Relaxed surfaces of Cu7Al (Fm-3m)

Miller indices refer to the conventional cell with roughly a = 7.3 Å. A slab's termination, or an adsorbate's site, needn't be the most stable one. Unless it was free, the lattice is the bulk crystal's, which may come from another functional.

A (100) slab (3 Al and 21 Cu atoms), relaxed in RPBE with the first 12 atoms held:
24
Lattice="5.2331 0 0 0 5.2331 0 0 0 23.3909" pbc="T T F"
Cu 1.307 1.307 5.887
Cu 3.926 1.307 5.887
Cu 1.307 3.926 5.887
Cu 3.926 3.926 5.887
Cu 0 0 7.666
Cu 2.617 0 7.666
Cu 0 2.617 7.666
Al 2.617 2.617 7.659
Cu 1.308 1.308 9.52
Cu 3.925 1.308 9.52
Cu 1.308 3.925 9.52
Cu 3.925 3.925 9.52
Al 0 0 11.362
Cu 2.617 0 11.374
Cu 0 2.617 11.374
Cu 2.617 2.617 11.396
Cu 1.305 1.305 13.23
Cu 3.928 1.305 13.23
Cu 1.305 3.928 13.23
Cu 3.928 3.928 13.23
Cu 0 0 15.043
Cu 2.617 0 15.024
Cu 0 2.617 15.024
Al 2.617 2.617 15.072

A (100) slab with S added as an adsorbate (6 Al, 42 Cu and 1 S atoms), relaxed in RPBE with the first 24 atoms held:
49
Lattice="5.2331 5.2331 0 -5.2331 5.2331 0 0 0 23.3909" pbc="T T F"
Cu -1.307 1.307 5.887
Cu 1.307 1.307 5.887
Cu -3.926 3.926 5.887
Cu -1.307 3.926 5.887
Cu 1.307 3.926 5.887
Cu 3.926 3.926 5.887
Cu -1.307 6.54 5.887
Cu 1.307 6.54 5.887
Cu 0 0 7.666
Al -2.617 2.617 7.659
Cu 0 2.617 7.666
Al 2.617 2.617 7.659
Cu -2.617 5.233 7.666
Cu 0 5.233 7.666
Cu 2.617 5.233 7.666
Cu 0 7.85 7.666
Cu -1.308 1.308 9.52
Cu 1.308 1.308 9.52
Cu -3.925 3.925 9.52
Cu -1.308 3.925 9.52
Cu 1.308 3.925 9.52
Cu 3.925 3.925 9.52
Cu -1.308 6.541 9.52
Cu 1.308 6.541 9.52
Al 0.003 0.003 11.381
Cu 0.008 2.603 11.38
Cu 2.615 2.615 11.406
Cu -2.63 5.242 11.38
Al 0.006 5.239 11.362
Cu 2.622 5.238 11.385
Cu 2.602 7.835 11.39
Cu 0.005 7.855 11.385
Cu -1.314 3.919 13.188
Cu 1.276 3.931 13.22
Cu 3.938 3.938 13.206
Cu -1.302 6.509 13.22
Cu -1.31 1.342 13.255
Cu 1.298 1.298 13.298
Cu -3.891 3.923 13.255
Cu 1.282 6.515 13.27
Al 2.639 2.639 15.012
Cu 2.617 5.216 14.983
Cu 5.207 5.207 15.022
Cu -0.017 7.85 14.983
Cu 0.059 2.613 15.111
Cu 0.002 5.235 15.132
Cu -2.62 5.292 15.111
Al 2.579 7.812 15.112
S -1.361 3.872 16.551

A (100) slab with S added as an adsorbate (6 Al, 42 Cu and 1 S atoms), relaxed in RPBE with the first 24 atoms held:
49
Lattice="5.2331 5.2331 0 -5.2331 5.2331 0 0 0 23.3909" pbc="T T F"
Al -2.617 2.617 5.822
Al 2.617 2.617 5.822
Cu 0 0 5.855
Cu 0 2.617 5.871
Cu -2.617 5.233 5.871
Cu 0 5.233 5.855
Cu 2.617 5.233 5.871
Cu 0 7.85 5.871
Cu -1.308 1.308 7.665
Cu 1.308 1.308 7.665
Cu -3.925 3.925 7.665
Cu -1.308 3.925 7.665
Cu 1.308 3.925 7.665
Cu 3.925 3.925 7.665
Cu -1.308 6.541 7.665
Cu 1.308 6.541 7.665
Al 0 0 9.52
Cu -2.617 2.617 9.52
Cu 0 2.617 9.52
Cu 2.617 2.617 9.52
Cu -2.617 5.233 9.52
Al 0 5.233 9.52
Cu 2.617 5.233 9.52
Cu 0 7.85 9.52
Cu -1.31 1.312 11.378
Cu 1.31 1.312 11.378
Cu -3.913 3.938 11.387
Cu -1.31 3.921 11.378
Cu 1.31 3.921 11.378
Cu 3.913 3.938 11.387
Cu -1.321 6.528 11.387
Cu 1.32 6.528 11.387
Cu 0 2.617 13.206
Cu 0 5.262 13.23
Al -2.61 7.85 13.235
Cu 0 7.85 13.183
Al 2.609 7.85 13.235
Cu 0 10.437 13.23
Cu -2.617 5.233 13.295
Cu 2.616 5.233 13.295
Cu -1.283 1.322 14.988
Cu 1.282 1.322 14.988
Cu -1.283 3.911 14.988
Cu 1.282 3.911 14.988
Cu -3.898 3.945 15.097
Cu 3.897 3.945 15.097
Cu -1.336 6.521 15.097
Cu 1.335 6.522 15.097
S -0.001 7.85 16.443
